Relaxed surfaces of SnZn26Te27 (Cm)

Miller indices refer to the conventional cell with roughly a = 22.4 Å, b = 13.0 Å, c = 10.6 Å, beta = 90.1°. A slab's termination, or an adsorbate's site, needn't be the most stable one. Unless it was free, the lattice is the bulk crystal's, which may come from another functional.

A (010) slab (2 Sn, 54 Te and 52 Zn atoms), relaxed in r2SCAN+rVV10 with the first 36 atoms held:
108
Lattice="10.5842 0 0 0.0679 22.3395 0 0 0 25.2267" pbc="T T F"
Te 9.607 9.877 11.221
Zn 10.552 7.371 11.323
Zn 6.981 9.943 11.422
Zn 3.63 12.499 11.381
Te 2.658 0.017 11.474
Zn 0.028 0.063 11.548
Zn 7.101 2.486 11.48
Te 9.733 2.527 11.468
Zn 3.544 4.985 11.461
Te 6.188 4.97 11.464
Te 2.657 7.481 11.466
Te 6.252 12.456 11.454
Te 2.661 14.929 11.453
Te 9.721 17.269 11.535
Zn 7.086 17.357 11.482
Zn 3.559 19.85 11.49
Te 6.19 19.841 11.493
Zn 10.586 14.768 11.6
Zn 3.553 1.257 13.626
Te 6.191 1.253 13.626
Zn 0.045 3.746 13.626
Te 2.679 3.747 13.626
Zn 7.105 6.164 13.626
Te 9.74 6.234 13.626
Zn 3.689 8.724 13.626
Te 6.289 8.671 13.626
Sn 0.61 9.541 13.626
Te 2.937 11.294 13.626
Te 9.83 13.341 13.626
Zn 7.252 13.656 13.626
Zn 3.581 16.107 13.626
Te 6.215 16.099 13.626
Te 2.668 18.597 13.626
Zn 10.616 18.593 13.626
Zn 7.114 21.102 13.626
Te 9.759 21.088 13.626
Sn 10.453 21.966 6.768
Te 9.768 10 6.888
Te 2.695 0.091 7.008
Te 9.746 2.488 6.974
Te 6.232 5.038 6.965
Te 2.704 7.535 6.959
Te 6.281 12.514 6.968
Te 2.768 15.018 6.975
Te 9.841 17.529 7.032
Te 6.328 19.981 7.016
Zn 7.285 2.797 7.687
Zn 3.776 5.308 7.688
Zn 0.236 7.78 7.657
Zn 7.326 10.274 7.683
Zn 3.823 12.78 7.691
Zn 0.318 15.285 7.723
Zn 7.373 17.741 7.733
Zn 3.857 20.209 7.711
Zn 10.594 11.172 9.088
Zn 3.479 1.188 9.248
Zn 10.582 3.574 9.188
Zn 7.019 6.138 9.218
Te 9.675 6.08 9.233
Zn 3.491 8.642 9.202
Zn 7.093 13.615 9.212
Zn 3.536 16.118 9.237
Te 2.634 3.695 9.343
Te 6.136 8.638 9.3
Te 2.652 11.152 9.321
Te 9.736 13.646 9.332
Te 6.192 16.108 9.338
Te 2.655 18.608 9.35
Zn 7.106 21.031 9.301
Te 6.148 1.202 9.367
Zn 10.56 18.544 9.357
Te 9.752 21.073 9.463
Te 9.691 2.432 15.715
Te 6.167 4.926 15.746
Te 2.62 7.426 15.741
Zn 10.532 14.764 15.713
Te 9.717 17.309 15.736
Te 6.197 19.82 15.739
Te 2.692 22.312 15.735
Te 6.244 12.417 15.767
Te 2.634 14.892 15.754
Zn 7.069 17.316 15.836
Zn 3.542 19.8 15.836
Zn 10.622 22.264 15.849
Zn 7.04 2.423 15.858
Zn 3.515 4.919 15.859
Zn 6.959 9.888 15.911
Zn 3.618 12.466 15.937
Zn 10.514 7.321 16.031
Te 9.603 9.838 16.09
Zn 3.799 1.578 17.375
Zn 0.258 3.983 17.409
Zn 7.3 6.514 17.432
Zn 3.766 9.027 17.404
Zn 0.319 11.608 17.442
Zn 7.394 14.029 17.417
Zn 3.823 16.498 17.38
Zn 0.298 18.927 17.366
Zn 7.371 21.428 17.374
Te 6.255 1.329 18.108
Te 2.731 3.812 18.104
Te 2.779 11.288 18.122
Te 9.86 13.845 18.112
Te 6.282 16.25 18.109
Te 2.759 18.73 18.103
Te 9.83 21.171 18.097
Te 9.734 6.157 18.228
Te 6.207 8.736 18.15

A (310) slab (2 Sn, 54 Te and 52 Zn atoms), relaxed in r2SCAN+rVV10 with the first 38 atoms held:
108
Lattice="10.5842 0 0 0.0339 22.4369 0 0 0 26.4973" pbc="T T F"
Zn 0.062 18.645 10.802
Zn 3.63 21.151 10.823
Zn 10.552 0.034 12.682
Te 9.607 12.628 12.692
Zn 3.547 2.458 12.835
Te 6.181 2.454 12.828
Te 9.687 4.85 12.801
Te 6.289 9.942 12.844
Zn 6.981 12.487 12.849
Zn 7.052 4.94 12.851
Zn 10.552 7.297 12.864
Te 2.657 7.476 12.887
Zn 3.689 9.969 12.89
Zn 0.062 15.04 12.871
Te 2.692 14.953 12.868
Zn 3.587 17.437 12.872
Te 6.225 17.435 12.868
Zn 7.135 19.911 12.869
Te 9.767 19.941 12.899
Te 2.661 22.423 12.896
Sn 0.61 10.375 13.598
Te 9.687 1.222 14.884
Zn 7.052 1.22 14.987
Te 2.634 3.697 14.994
Zn 10.582 3.696 14.991
Zn 3.525 6.174 15.017
Te 6.156 6.167 15.011
Zn 6.981 8.663 15.045
Te 6.252 13.71 15.045
Zn 3.63 13.795 15.046
Zn 7.135 16.187 15.007
Te 9.767 16.198 15.048
Zn 0.079 18.676 15.03
Te 2.713 18.677 15.032
Zn 3.578 21.171 15.027
Te 6.221 21.161 15.016
Te 9.607 8.456 15.087
Te 2.937 11.248 15.119
Sn 10.532 0.081 8.018
Te 9.745 12.406 8.221
Te 6.267 2.392 8.349
Te 9.777 4.911 8.352
Te 2.744 7.38 8.404
Te 6.248 9.872 8.391
Te 2.719 14.851 8.36
Te 6.276 17.315 8.371
Te 9.881 19.717 8.484
Te 2.852 22.231 8.509
Zn 0.249 14.605 9.048
Zn 3.814 2.091 9.085
Zn 7.32 4.624 9.094
Zn 0.283 7.122 9.109
Zn 3.792 9.618 9.137
Zn 7.315 12.125 9.064
Zn 3.818 17.066 9.1
Zn 7.387 19.528 9.088
Zn 10.5 11.36 10.489
Te 9.693 1.238 10.585
Zn 7.042 1.283 10.6
Zn 10.568 3.729 10.559
Zn 7.074 8.734 10.607
Zn 3.49 13.766 10.622
Zn 7.036 16.241 10.645
Te 2.639 3.742 10.705
Te 6.165 6.247 10.738
Zn 3.506 6.255 10.655
Te 9.718 8.762 10.742
Te 6.137 13.739 10.7
Te 9.696 16.205 10.72
Te 6.262 21.188 10.732
Te 2.62 11.257 10.759
Te 2.696 18.684 10.762
Te 9.79 12.382 16.821
Te 2.615 0.011 17.129
Zn 10.538 0.021 17.13
Te 6.156 2.495 17.106
Te 9.703 4.947 17.136
Te 2.666 7.477 17.147
Te 6.2 17.448 17.135
Te 9.722 19.947 17.137
Zn 3.503 2.503 17.221
Zn 7.048 4.988 17.239
Te 6.227 9.976 17.182
Te 2.649 14.975 17.165
Zn 7.071 19.947 17.241
Zn 0.027 7.429 17.347
Zn 7.227 12.476 17.26
Zn 10.556 14.836 17.257
Zn 3.548 17.461 17.262
Zn 3.596 9.956 17.375
Zn 0.247 10.909 18.62
Zn 7.307 0.854 18.734
Zn 3.845 13.311 18.75
Zn 0.281 3.311 18.755
Zn 3.824 5.834 18.77
Zn 7.395 8.317 18.779
Zn 7.362 15.801 18.755
Zn 0.292 18.293 18.759
Zn 3.801 20.814 18.764
Te 9.78 1.079 19.42
Te 2.741 3.602 19.479
Te 6.289 6.091 19.489
Te 9.839 8.659 19.507
Te 2.687 11.131 19.511
Te 6.307 13.565 19.469
Te 9.819 16.056 19.473
Te 2.749 18.583 19.497
Te 6.267 21.073 19.475

A (11-1) slab (2 Sn, 54 Te and 52 Zn atoms), relaxed in r2SCAN+rVV10 with the first 47 atoms held:
108
Lattice="12.9165 0 0 6.3742 15.4115 0 0 0 29.123" pbc="T T F"
Zn 12.871 12.685 11.441
Te 15.069 11.242 11.577
Zn 8.533 12.637 11.558
Te 6.365 11.18 11.716
Te 10.716 11.182 11.672
Zn 12.852 6.6 12.226
Zn 4.31 6.686 12.331
Zn 8.569 6.684 12.342
Te 6.431 5.136 12.537
Te 10.697 5.156 12.575
Te 15.061 5.206 12.595
Zn 4.329 0.573 13.17
Zn 8.638 0.62 13.172
Zn 12.886 0.567 13.305
Te 8.529 14.503 13.413
Te 12.861 14.491 13.36
Te 17.124 14.466 13.39
Zn 15.017 10.055 13.885
Te 12.802 8.551 13.995
Zn 10.621 10.024 14.027
Zn 6.392 9.99 14.067
Te 4.243 8.467 14.272
Te 8.532 8.467 14.279
Zn 2.15 3.828 14.844
Zn 6.47 3.912 14.878
Zn 10.748 4.037 15.005
Te 4.331 2.379 15.084
Te 8.637 2.429 15.087
Te 12.879 2.426 15.155
Zn 12.848 13.299 15.707
Zn 8.536 13.309 15.768
Zn 17.141 13.296 15.753
Te 6.384 11.796 15.985
Te 10.691 11.798 15.97
Te 14.987 11.767 15.965
Sn 14.296 8.25 16.464
Zn 4.414 7.159 16.622
Zn 8.76 7.188 16.609
Te 6.567 5.718 16.797
Te 11.013 5.919 16.773
Te 2.301 5.527 16.852
Zn 8.624 1.216 17.425
Zn 4.309 1.208 17.456
Zn 12.927 1.228 17.496
Te 12.848 15.108 17.618
Te 8.532 15.119 17.686
Te 17.148 15.112 17.673
Te 15.038 10.437 7.218
Te 10.678 10.426 7.255
Te 6.403 10.462 7.272
Zn 12.857 11.647 7.761
Zn 8.556 11.746 7.803
Zn 17.162 11.745 7.783
Te 2.126 4.348 8.123
Te 6.437 4.386 8.068
Te 10.737 4.366 8.1
Sn 12.961 0.588 8.382
Zn 4.284 5.682 8.634
Zn 8.582 5.698 8.636
Zn 12.892 5.687 8.587
Te 12.837 13.936 8.999
Te 8.462 13.965 9.147
Te 17.227 14.002 9.075
Zn 10.665 15.231 9.495
Zn 15.006 15.235 9.47
Zn 6.408 9.424 9.72
Zn 10.709 9.395 9.708
Zn 15.04 9.396 9.666
Te 12.881 7.89 9.903
Te 4.268 7.886 9.966
Te 8.559 7.895 9.98
Zn 6.438 3.449 10.528
Zn 2.095 3.482 10.621
Zn 10.779 3.466 10.582
Te 4.282 1.932 10.875
Te 8.605 1.929 10.856
Te 12.9 1.886 10.942
Zn 17.217 12.743 11.489
Te 4.227 9.107 18.435
Te 8.53 9.111 18.42
Zn 6.39 10.706 18.457
Zn 10.574 10.785 18.462
Zn 14.98 10.774 18.574
Te 12.768 9.252 18.705
Zn 10.754 4.669 19.09
Zn 6.486 4.561 19.241
Te 4.349 3.02 19.344
Te 8.648 3.066 19.278
Te 12.886 3.075 19.339
Zn 2.173 4.484 19.347
Zn 8.529 13.819 20.119
Zn 12.857 13.832 20.067
Zn 17.189 13.841 20.116
Zn 4.279 7.356 20.338
Zn 8.592 7.384 20.336
Zn 12.871 7.298 20.39
Te 6.391 12.328 20.419
Te 10.696 12.384 20.425
Te 15.03 12.416 20.478
Zn 4.342 1.23 21.234
Zn 8.654 1.289 21.184
Zn 12.935 1.291 21.227
Te 10.703 6.215 21.227
Te 6.437 6.271 21.219
Te 15.056 6.256 21.257
Te 2.164 0.211 22.084
Te 6.515 0.2 22.061
Te 10.792 0.225 22.088

A (201) slab (2 Sn, 54 Te and 52 Zn atoms), relaxed in r2SCAN+rVV10 with the first 48 atoms held:
108
Lattice="12.9726 0 0 -6.4863 15.4113 0 0 0 29.0053" pbc="T T F"
Zn 2.136 0.226 11.409
Zn 10.837 0.226 11.409
Zn 6.486 0.081 11.497
Te 0 1.748 11.626
Te 4.326 1.693 11.605
Te 8.646 1.693 11.605
Zn 6.486 6.2 12.286
Zn -2.026 6.36 12.332
Zn 2.026 6.36 12.332
Te 4.328 7.7 12.477
Te 8.644 7.7 12.477
Te 0 7.915 12.767
Zn -2.205 12.341 13.044
Zn 2.205 12.341 13.044
Zn 6.486 12.28 13.122
Te -4.353 13.831 13.322
Te 4.353 13.831 13.322
Te 0 13.74 13.418
Zn 0 2.923 14.003
Zn 4.321 2.891 13.969
Zn 8.652 2.891 13.969
Te 2.174 4.411 14.148
Te 10.799 4.411 14.148
Te 6.486 4.384 14.194
Zn 4.408 8.881 14.811
Zn 8.565 8.881 14.811
Te 6.486 10.467 15.049
Te -2.405 10.579 14.992
Te 2.405 10.579 14.992
Zn -4.342 15.014 15.682
Zn 0 14.994 15.737
Zn 4.342 15.014 15.682
Te 0 1.114 15.918
Te 4.324 1.08 15.895
Te 8.649 1.08 15.895
Sn 0 9.729 16.374
Zn -2.246 5.504 16.525
Zn 2.246 5.504 16.525
Zn 6.486 5.587 16.544
Te 4.334 7.102 16.749
Te 8.639 7.102 16.749
Te 0 6.856 16.853
Zn -2.304 11.744 17.404
Zn 2.304 11.744 17.404
Zn 6.486 11.685 17.389
Te 0 13.128 17.599
Te -4.395 13.262 17.653
Te 4.395 13.262 17.653
Te 4.194 2.683 7.128
Te 8.784 2.686 7.126
Te 0.002 2.523 7.218
Zn 2.168 1.3 7.759
Zn 10.808 1.301 7.758
Te 4.333 8.495 8.029
Te 8.647 8.498 8.025
Te 0.003 8.551 8.059
Zn -2.146 7.227 8.568
Zn 2.152 7.226 8.569
Zn 6.492 7.194 8.567
Sn 6.491 1.795 8.696
Te 0.004 14.218 8.902
Te -4.303 14.397 8.972
Te 4.308 14.397 8.972
Zn 6.489 13.106 9.448
Zn -2.17 13.007 9.45
Zn 2.176 13.005 9.451
Zn 0 3.529 9.664
Zn 4.19 3.6 9.671
Zn 8.784 3.601 9.671
Te 6.486 4.999 9.922
Te -2.091 5.096 10.002
Te 2.092 5.095 10.003
Zn 4.344 9.42 10.492
Zn 8.632 9.42 10.49
Zn 0.002 9.314 10.584
Te -2.168 10.911 10.825
Te 2.172 10.911 10.827
Te 6.488 10.977 10.806
Zn 4.338 2.142 18.385
Zn 8.632 2.137 18.389
Zn -0.001 2.166 18.409
Te 2.185 3.701 18.416
Te 6.486 3.723 18.385
Te 10.785 3.698 18.413
Zn 4.333 8.273 19.176
Zn 8.638 8.272 19.176
Te -2.152 9.764 19.216
Te 2.149 9.765 19.218
Te 6.485 9.802 19.228
Zn -0.001 8.113 19.274
Zn 0.001 14.456 20.041
Zn -4.349 14.545 20.089
Zn 4.347 14.545 20.091
Te 4.343 0.52 20.342
Zn -2.165 5.448 20.313
Zn 2.165 5.452 20.316
Zn 6.486 5.477 20.278
Te 8.626 0.52 20.352
Te -0.002 0.606 20.425
Zn -2.162 11.587 21.099
Zn 2.16 11.587 21.1
Zn 6.485 11.6 21.112
Te 4.327 6.583 21.168
Te 8.646 6.581 21.166
Te -0.002 6.487 21.297
Te -4.319 12.644 21.966
Te -0.002 12.621 21.979
Te 4.318 12.644 21.968
